Relaxed surfaces of Ba2AlB4O9Cl (P42nm)

Miller indices refer to the conventional cell with roughly a = 12.0 Å, c = 6.8 Å. A slab's termination, or an adsorbate's site, needn't be the most stable one. Unless it was free, the lattice is the bulk crystal's, which may come from another functional.

A (310) slab (12 Al, 48 B, 24 Ba, 12 Cl and 108 O atoms), relaxed in r2SCAN with the first 74 atoms held:
204
Lattice="6.7848 0 0 0 38.4622 0 0 0 27.5159" pbc="T T F"
O 0.038 25.045 11.746
O 5.636 37.594 11.727
O 3.958 18.044 11.81
O 0.038 5.725 11.923
O 3.958 12.726 11.859
O 5.636 31.638 11.942
B 5.4 24.879 12.077
O 1.722 18.789 12.185
Ba 6.278 2.956 12.328
B 2.67 12.561 12.305
O 5.115 23.428 12.277
Ba 2.886 21.777 12.465
O 2.294 24.649 12.537
Al 2.872 5.374 12.625
O 2.244 3.739 12.703
O 4.624 5.355 12.663
Ba 2.886 31.263 12.725
B 0.894 24.513 12.81
B 6.063 22.607 12.857
O 0.566 23.053 13.022
B 2.67 2.528 13.14
Ba 6.278 12.168 13.135
O 1.722 1.524 13.168
O 5.636 21.376 13.234
B 6.063 32.075 13.153
B 4.287 18.256 13.27
O 1.232 37.634 13.344
O 5.686 18.529 13.407
O 5.115 25.59 13.358
O 0.566 32.474 13.411
Al 6.264 37.672 13.363
O 3.958 2.271 13.539
O 2.244 12.938 13.536
B 2.007 18.989 13.637
O 3.43 38.374 13.714
Cl 1.12 9.616 13.758
Cl 4.512 9.616 13.758
O 3.43 19.32 13.802
Cl 1.12 28.847 13.758
Cl 4.512 28.847 13.758
B 2.007 0.242 13.879
O 2.244 6.293 13.98
O 3.958 16.961 13.977
O 5.686 0.702 14.109
O 0.566 25.219 14.105
B 4.287 0.975 14.246
Al 6.264 20.021 14.153
O 1.232 20.059 14.172
O 5.115 32.103 14.158
O 1.722 17.708 14.348
O 5.636 36.317 14.282
Ba 6.278 7.063 14.381
B 2.67 16.703 14.376
B 6.063 25.619 14.363
O 0.566 34.641 14.494
B 0.894 33.18 14.706
B 6.063 35.086 14.659
O 2.244 15.492 14.813
Ba 2.886 26.431 14.791
Al 2.872 13.857 14.891
O 4.624 13.876 14.853
O 2.294 33.044 14.979
Ba 2.886 35.916 15.051
B 2.67 6.67 15.211
Ba 6.278 16.275 15.188
O 5.115 34.266 15.239
O 1.722 0.442 15.331
B 5.4 32.814 15.439
O 0.038 13.506 15.592
O 5.636 26.056 15.573
O 3.958 1.187 15.706
O 3.958 6.505 15.656
O 5.636 20.099 15.789
O 0.038 32.649 15.77
O 4.2 23.953 7.945
O 5.477 4.923 8.057
O 0.499 36.149 8.278
O 5.353 34.776 8.394
B 5.985 36.004 8.597
B 3.264 24.074 8.744
Ba 2.899 33.195 8.671
O 2.468 15.337 8.83
Ba 6.434 14.671 8.927
Ba 3.069 4.169 8.97
O 1.015 31.292 8.998
B 6.007 5.159 9.221
O 1.816 13.109 9.239
B 2.791 14.06 9.234
O 5.11 16.719 9.243
B 6.076 33.835 9.17
Al 3.448 16.665 9.439
O 1.552 28.853 9.425
O 5.467 32.675 9.449
O 1.265 10.746 9.453
Ba 6.322 23.616 9.541
O 2.521 35.514 9.545
B 1.151 35.566 9.53
O 5.378 36.889 9.496
O 0.568 5.5 9.558
O 2.355 24.259 9.632
O 4.052 13.805 9.694
O 0.525 34.165 9.668
Cl 4.52 21.099 9.821
Cl 1.214 21.158 9.825
O 5.45 29.938 9.814
B 1.67 30.334 9.807
Cl 1.172 1.895 9.86
Al 6.433 10.745 9.91
O 3.488 11.46 9.868
B 2.459 28.005 9.949
B 4.145 29.703 9.854
O 3.168 30.654 9.893
B 2.095 11.792 9.958
O 3.8 28.344 10.004
Cl 4.559 1.881 10.122
O 2.294 17.713 10.163
O 5.727 12.258 10.288
Al 6.43 31.366 10.279
O 5.138 5.095 10.368
O 5.605 9.358 10.371
B 4.293 12.494 10.428
O 2.062 26.821 10.511
O 0.55 7.709 10.591
B 6.181 36.997 10.643
Ba 6.27 18.851 10.71
O 0.619 36.413 10.681
Ba 2.953 37.785 10.719
B 0.886 6.169 10.805
B 6.054 8.093 10.76
O 4.595 25.347 10.973
Al 2.851 25.376 11.047
O 2.289 6.131 11.14
Ba 2.897 8.81 11.105
O 1.045 30.447 11.111
O 5.101 7.317 11.341
Ba 6.395 28.011 11.307
O 1.728 12.045 11.416
B 2.668 18.217 11.4
B 5.406 5.818 11.567
B 5.406 13.413 15.949
B 2.668 1.014 16.116
O 1.728 7.186 16.099
O 5.101 11.914 16.175
Ba 6.395 29.683 16.209
Ba 2.897 10.421 16.411
O 2.289 13.1 16.376
O 1.045 27.246 16.405
Al 2.851 32.317 16.469
O 4.595 32.347 16.543
B 0.886 13.062 16.71
Ba 6.27 0.38 16.806
B 6.054 11.138 16.755
Ba 2.953 19.909 16.797
O 0.619 21.28 16.834
O 0.55 11.522 16.925
B 6.181 20.696 16.873
O 2.062 30.872 17.005
B 4.293 6.737 17.088
O 5.605 9.873 17.145
O 5.138 14.136 17.147
O 5.727 6.973 17.228
Al 6.43 26.327 17.237
O 2.294 1.518 17.353
Cl 4.559 17.35 17.393
O 3.8 29.349 17.512
B 2.095 7.439 17.558
O 3.488 7.772 17.648
Al 6.433 8.486 17.606
O 3.168 27.039 17.623
B 2.459 29.689 17.567
Cl 1.172 17.336 17.656
B 1.67 27.359 17.709
O 5.45 27.755 17.702
B 4.145 27.991 17.662
Cl 1.214 36.535 17.691
Cl 4.52 36.594 17.695
O 4.052 5.426 17.822
O 0.525 23.529 17.848
O 2.355 33.434 17.884
O 0.568 13.731 17.958
O 5.378 20.804 18.02
B 1.151 22.128 17.985
O 2.521 22.179 17.971
Ba 6.322 34.077 17.975
Al 3.448 2.566 18.077
O 1.265 8.485 18.063
O 5.467 25.018 18.067
O 1.552 28.84 18.091
O 5.11 2.512 18.273
B 2.791 5.171 18.282
O 1.816 6.122 18.277
B 6.007 14.072 18.294
B 6.076 23.858 18.346
Ba 3.069 15.062 18.546
O 1.015 26.402 18.518
Ba 6.434 4.56 18.589
O 2.468 3.894 18.686
Ba 2.899 24.499 18.845
B 3.264 33.619 18.772
B 5.985 21.689 18.919
O 5.353 22.918 19.122
O 0.499 21.545 19.238
O 5.477 14.308 19.459
O 4.2 33.74 19.571

A (301) slab (12 Al, 48 B, 24 Ba, 12 Cl and 108 O atoms), relaxed in r2SCAN with the first 76 atoms held:
204
Lattice="12.1628 0 0 0 23.7116 0 0 0 26.2502" pbc="T T F"
O 3.596 11.773 11.223
O 2.485 23.629 11.223
O 9.192 1.141 11.39
O 3.695 2.538 11.38
B 3.254 8.139 11.426
O 9.052 12.997 11.39
O 2.386 14.394 11.38
B 2.828 19.994 11.426
O 3.551 9.434 11.769
O 2.53 21.29 11.769
O 8.567 3.399 12.01
O 9.677 15.255 12.01
O 1.409 2.664 12.127
O 4.673 14.519 12.127
B 8.909 7.68 12.194
B 9.335 19.536 12.194
O 3.222 7.112 12.312
O 2.859 18.968 12.312
B 2.849 2.77 12.504
O 9.2 6.373 12.533
B 3.232 14.626 12.504
O 9.044 18.229 12.533
O 11.323 2.978 12.617
O 6.921 14.834 12.617
Cl 0 9.49 12.755
Cl 6.081 21.346 12.755
B 0.447 3.328 12.863
B 5.634 15.184 12.863
O 3.111 4.125 13.009
O 2.971 15.981 13.009
Ba 5.865 3.406 13.153
O 8.612 8.595 13.172
Ba 0.216 15.262 13.153
O 9.632 20.451 13.172
Al 9.747 3.29 13.32
Al 8.497 15.146 13.32
Ba 9.544 11.117 13.475
Ba 8.7 22.973 13.475
O 3.119 1.787 13.595
O 2.963 13.642 13.595
O 0.818 4.281 13.779
Ba 2.619 10.895 13.846
O 5.264 16.137 13.779
Ba 3.463 22.751 13.846
B 8.931 5.878 13.915
B 9.314 17.734 13.915
O 7.49 5.496 14.001
O 5.242 6.076 14.046
Al 3.665 6.843 13.987
O 10.754 17.352 14.001
O 0.84 17.932 14.046
Al 2.416 18.699 13.987
B 2.27 4.429 14.171
O 9.777 4.779 14.244
B 6.528 6.459 14.237
Ba 11.947 6.751 14.169
B 3.812 16.285 14.171
O 8.468 16.635 14.244
B 11.716 18.314 14.237
Ba 6.298 18.607 14.169
O 9.303 1.942 14.351
O 8.941 13.798 14.351
Cl 6.081 0.547 14.495
Cl 0 12.402 14.495
O 6.899 7.717 14.642
B 8.351 8.132 14.587
O 11.345 19.572 14.642
B 9.893 19.988 14.587
O 2.485 5.741 14.704
O 3.596 17.597 14.704
B 2.828 2.107 14.906
O 9.192 6.966 14.87
O 3.695 8.362 14.861
B 3.254 13.963 14.906
O 9.052 18.821 14.87
O 2.386 20.218 14.861
O 3.957 20.364 8.013
O 2.644 15.657 8.127
O 3.368 3.922 8.255
B 2.879 14.485 8.428
B 3.213 2.71 8.474
O 1.519 20.608 8.507
O 9.436 15.147 8.608
O 8.763 3.335 8.691
O 4.757 8.659 8.692
B 9.054 13.985 8.745
O 8.406 20.49 8.694
B 9.194 2.174 8.765
O 10.049 8.986 8.789
O 3.046 1.506 8.859
O 3.051 13.285 8.866
Cl 6.037 15.386 8.946
B 2.95 20.712 8.868
O 9.574 0.969 8.986
O 7.028 9.205 9.037
O 8.714 12.759 9.021
O 11.361 20.968 9.011
Cl 12.063 3.646 9.202
Ba 8.57 18.069 9.224
B 0.526 21.205 9.205
Ba 5.827 21.276 9.182
B 3.56 8.847 9.293
B 5.76 9.429 9.323
Ba 0.014 9.546 9.467
O 3.018 10.086 9.501
Al 9.74 21.09 9.636
O 3.206 22.038 9.568
Al 8.642 9.289 9.706
Ba 9.62 5.557 9.907
O 7.557 23.661 9.994
O 3.025 7.8 10.068
O 10.717 11.779 10.072
Ba 3.54 17.227 10.147
O 3.056 19.661 10.131
B 8.963 0.128 10.241
O 0.879 22.156 10.209
O 5.289 0.447 10.296
O 5.299 10.356 10.28
B 9.283 11.995 10.281
B 6.567 0.77 10.437
O 0.816 12.257 10.359
Al 3.642 0.979 10.485
Ba 2.465 5.008 10.49
B 11.696 12.63 10.488
Al 2.445 12.895 10.499
O 9.703 22.715 10.467
Ba 12.108 0.771 10.58
O 8.582 10.853 10.591
Ba 6.211 12.931 10.586
B 2.31 22.264 10.636
B 3.872 10.48 10.691
O 8.781 7.944 10.882
O 9.526 19.836 10.9
Cl 0.017 6.715 10.963
Cl 6.162 18.414 10.973
O 6.965 1.972 11.077
O 11.292 13.828 11.083
B 8.286 2.179 11.455
B 9.955 14.061 11.453
O 2.556 3.42 15.228
O 3.525 15.253 15.263
O 8.656 9.255 15.404
O 9.615 21.118 15.411
B 8.807 13.48 15.648
B 9.413 1.64 15.659
O 2.769 1.081 15.775
O 3.339 12.94 15.797
O 1.487 8.281 15.88
O 4.659 20.033 15.902
O 9.326 0.323 15.999
O 8.927 12.152 15.986
B 2.963 8.144 16.065
B 3.109 20.297 16.123
Cl 6.229 3.394 16.32
O 11.341 8.463 16.424
Cl 0.035 15.203 16.439
O 6.957 20.332 16.453
O 3.041 21.767 16.539
B 0.459 8.848 16.593
O 2.988 10.393 16.612
B 5.654 20.694 16.567
O 9.654 2.605 16.664
O 8.53 14.409 16.672
Al 9.612 8.909 16.867
Al 8.655 20.82 16.884
Ba 8.603 5.373 17.014
Ba 9.72 17.4 17.012
Ba 0.077 20.717 17.037
O 3.499 7.631 17.145
O 2.558 19.466 17.109
Ba 6.13 8.566 17.19
Al 3.574 11.996 17.199
Ba 2.584 17.116 17.18
O 5.305 21.812 17.346
B 3.996 22.354 17.301
Ba 3.487 4.675 17.446
B 1.927 10.618 17.444
B 8.754 11.526 17.393
B 9.497 23.443 17.432
O 0.736 9.935 17.455
Al 2.57 1.04 17.568
O 9.719 10.547 17.584
O 7.334 11.171 17.592
Ba 11.603 12.414 17.638
O 8.548 22.443 17.615
O 10.933 23.129 17.624
Ba 6.486 0.507 17.664
O 8.67 7.722 17.661
O 9.601 19.635 17.69
O 1.03 0.152 17.835
B 10.067 1.827 17.77
B 8.139 13.623 17.76
B 11.889 0.414 17.856
O 5.092 11.822 17.942
B 6.398 12.14 17.876
O 3.868 23.54 17.929
O 11.4 1.73 18.018
O 6.8 13.47 18.018
O 2.047 11.807 18.149
O 2.967 2.538 18.25
O 9.162 0.964 18.312
O 9.04 12.76 18.309
Cl 6.098 5.937 18.742
Cl 0.091 17.902 18.704

A (221) slab (12 Al, 48 B, 24 Ba, 12 Cl and 108 O atoms), relaxed in r2SCAN with the first 84 atoms held:
204
Lattice="17.2008 0 0 8.6004 16.0656 0 0 0 27.0624" pbc="T T F"
B 15.517 5.008 11.532
B 18.884 5.008 11.532
O 8.6 3.226 11.656
O 15.992 3.733 11.773
O 18.41 3.733 11.773
O 13 9.755 11.799
O 21.402 9.755 11.799
O 14.585 12.383 11.774
O 19.816 12.383 11.774
O 8.6 0.342 11.854
Ba 6.305 5.037 11.889
Ba 10.896 5.037 11.889
O 5.399 7.665 11.906
O 11.802 7.665 11.906
O 15.99 14.333 11.898
O 18.412 14.333 11.898
Al 17.201 0.777 12.246
O 15.99 6.068 12.265
O 18.412 6.068 12.265
B 11.81 10.478 12.257
B 22.591 10.478 12.257
Cl 4.3 2.636 12.378
Cl 12.901 2.636 12.378
B 17.201 3.53 12.624
O 10.029 15.884 12.587
O 24.373 15.884 12.587
B 6.285 8.212 12.814
B 10.916 8.212 12.814
O 12.115 11.66 13.007
O 22.286 11.66 13.007
B 8.6 3.24 13.082
O 6.233 9.552 13.105
O 10.968 9.552 13.105
Ba 5.999 0.189 13.201
Ba 11.202 0.189 13.201
O 17.201 2.235 13.22
B 17.201 5.894 13.153
Al 13.784 12.149 13.316
Al 20.617 12.149 13.316
O 7.172 7.352 13.373
O 10.029 7.352 13.373
Ba 14.599 8.066 13.447
Ba 19.802 8.066 13.447
O 8.6 4.64 13.531
O 11.802 14.69 13.496
O 22.6 14.69 13.496
O 7.391 2.557 13.629
O 9.81 2.557 13.629
B 10.916 15.745 13.602
B 23.485 15.745 13.602
O 17.201 4.534 13.699
Cl 4.3 5.501 14.194
Cl 12.901 5.501 14.194
O 17.201 6.913 14.159
O 14.585 10.854 14.186
O 19.816 10.854 14.186
O 13.826 13.629 14.254
O 20.575 13.629 14.254
Al 8.6 7.454 14.386
O 2.367 0.514 14.691
O 14.834 0.514 14.691
B 12.63 14.283 14.669
B 21.772 14.283 14.669
Ba 2.295 3.218 14.759
Ba 14.905 3.218 14.759
B 6.917 2.883 14.884
B 10.284 2.883 14.884
B 8.6 4.727 14.995
B 15.517 10.739 15.164
B 18.884 10.739 15.164
O 8.6 8.957 15.289
O 5.985 2.048 15.406
O 11.216 2.048 15.406
O 15.992 9.464 15.405
O 18.41 9.464 15.405
O 13 15.485 15.431
O 21.402 15.485 15.431
O 7.389 3.998 15.53
O 9.812 3.998 15.53
O 8.6 6.072 15.486
Ba 6.305 10.768 15.521
Ba 10.896 10.768 15.521
O 11.802 13.396 15.538
O 22.6 13.396 15.538
O 9.828 14.222 7.857
O 24.574 14.222 7.857
O 17.201 13.735 7.988
B 10.139 15.45 8.001
B 24.263 15.45 8.001
O 1.28 0.553 8.449
O 15.921 0.553 8.449
O 5.167 1.711 8.356
O 12.033 1.711 8.356
O 3.961 4.873 8.427
O 13.24 4.873 8.427
Cl 12.765 12.912 8.494
Cl 21.637 12.912 8.494
Ba 14.983 15.354 8.455
Ba 19.419 15.354 8.455
B 8.6 13.957 8.809
O 7.137 10.254 8.916
O 10.064 10.254 8.916
B 6.127 2.35 9.021
B 11.073 2.35 9.021
B 5.219 4.819 8.971
B 11.982 4.819 8.971
Al 8.6 11.049 9.019
O 6.081 3.767 9.213
O 11.12 3.767 9.213
B 17.201 13.612 9.348
O 8.6 12.71 9.363
B 17.201 0.302 9.537
O 7.181 1.682 9.625
O 10.02 1.682 9.625
Ba 2.956 2.559 9.691
Ba 14.245 2.559 9.691
O 5.475 5.978 9.69
O 11.726 5.978 9.69
Ba 14.29 10.725 9.748
Ba 20.111 10.725 9.748
Al 3.717 6.245 9.772
Al 13.484 6.245 9.772
O 5.362 9.02 9.819
O 11.839 9.02 9.819
O 8.6 14.983 9.822
B 6.252 10.032 9.929
B 10.949 10.032 9.929
O 17.201 14.996 9.935
O 15.982 12.887 9.975
O 18.42 12.887 9.975
O 13.771 7.848 10.447
O 20.631 7.848 10.447
O 17.201 1.211 10.502
Cl 12.775 15.76 10.523
Cl 21.626 15.76 10.523
O 14.533 5.139 10.603
O 19.868 5.139 10.603
Al 8.6 1.75 10.702
B 4.61 8.533 10.993
B 12.591 8.533 10.993
O 6.232 10.865 11.034
O 10.969 10.865 11.034
B 15.536 13.22 11.25
B 18.866 13.22 11.25
Ba 11.009 13.516 11.337
Ba 23.392 13.516 11.337
B 17.201 15.069 11.383
Cl 4.521 8.364 15.647
Cl 12.679 8.364 15.647
O 15.992 11.809 15.837
O 18.41 11.809 15.837
B 3.184 0.076 15.916
B 14.016 0.076 15.916
Al 17.201 6.416 15.941
O 15.784 5.375 16.333
O 18.617 5.375 16.333
B 17.201 9.264 16.322
B 10.91 13.942 16.478
B 23.492 13.942 16.478
O 3.621 1.401 16.656
O 13.58 1.401 16.656
B 8.6 9.209 16.71
O 10.984 15.295 16.738
O 23.418 15.295 16.738
O 17.201 7.911 16.836
O 8.6 10.711 16.805
B 17.201 11.651 16.795
Al 5.536 1.414 16.986
Al 11.665 1.414 16.986
O 7.187 13.093 17.031
O 10.014 13.093 17.031
Ba 6.005 6.037 17.072
Ba 11.195 6.037 17.072
O 2.647 3.59 17.244
O 14.554 3.59 17.244
B 14.718 5.077 17.163
B 19.684 5.077 17.163
O 7.363 8.617 17.273
O 9.838 8.617 17.273
O 17.201 10.282 17.331
Ba 14.87 13.756 17.319
Ba 19.532 13.756 17.319
B 3.68 2.693 17.369
B 13.521 2.693 17.369
O 6.338 0.101 17.611
O 10.862 0.101 17.611
O 3.348 5.9 17.717
O 13.853 5.9 17.717
Al 8.6 12.27 17.684
O 17.201 12.729 17.689
O 4.911 2.894 17.843
O 12.29 2.894 17.843
Cl 13.022 11.244 17.863
Cl 21.38 11.244 17.863
Ba 14.127 8.484 18.267
Ba 20.274 8.484 18.267
B 6.768 8.766 18.548
B 10.433 8.766 18.548
O 5.627 8.067 18.746
O 11.573 8.067 18.746
O 8.6 11.651 19.301
B 8.6 10.297 19.392
O 7.401 9.583 19.457
O 9.8 9.583 19.457
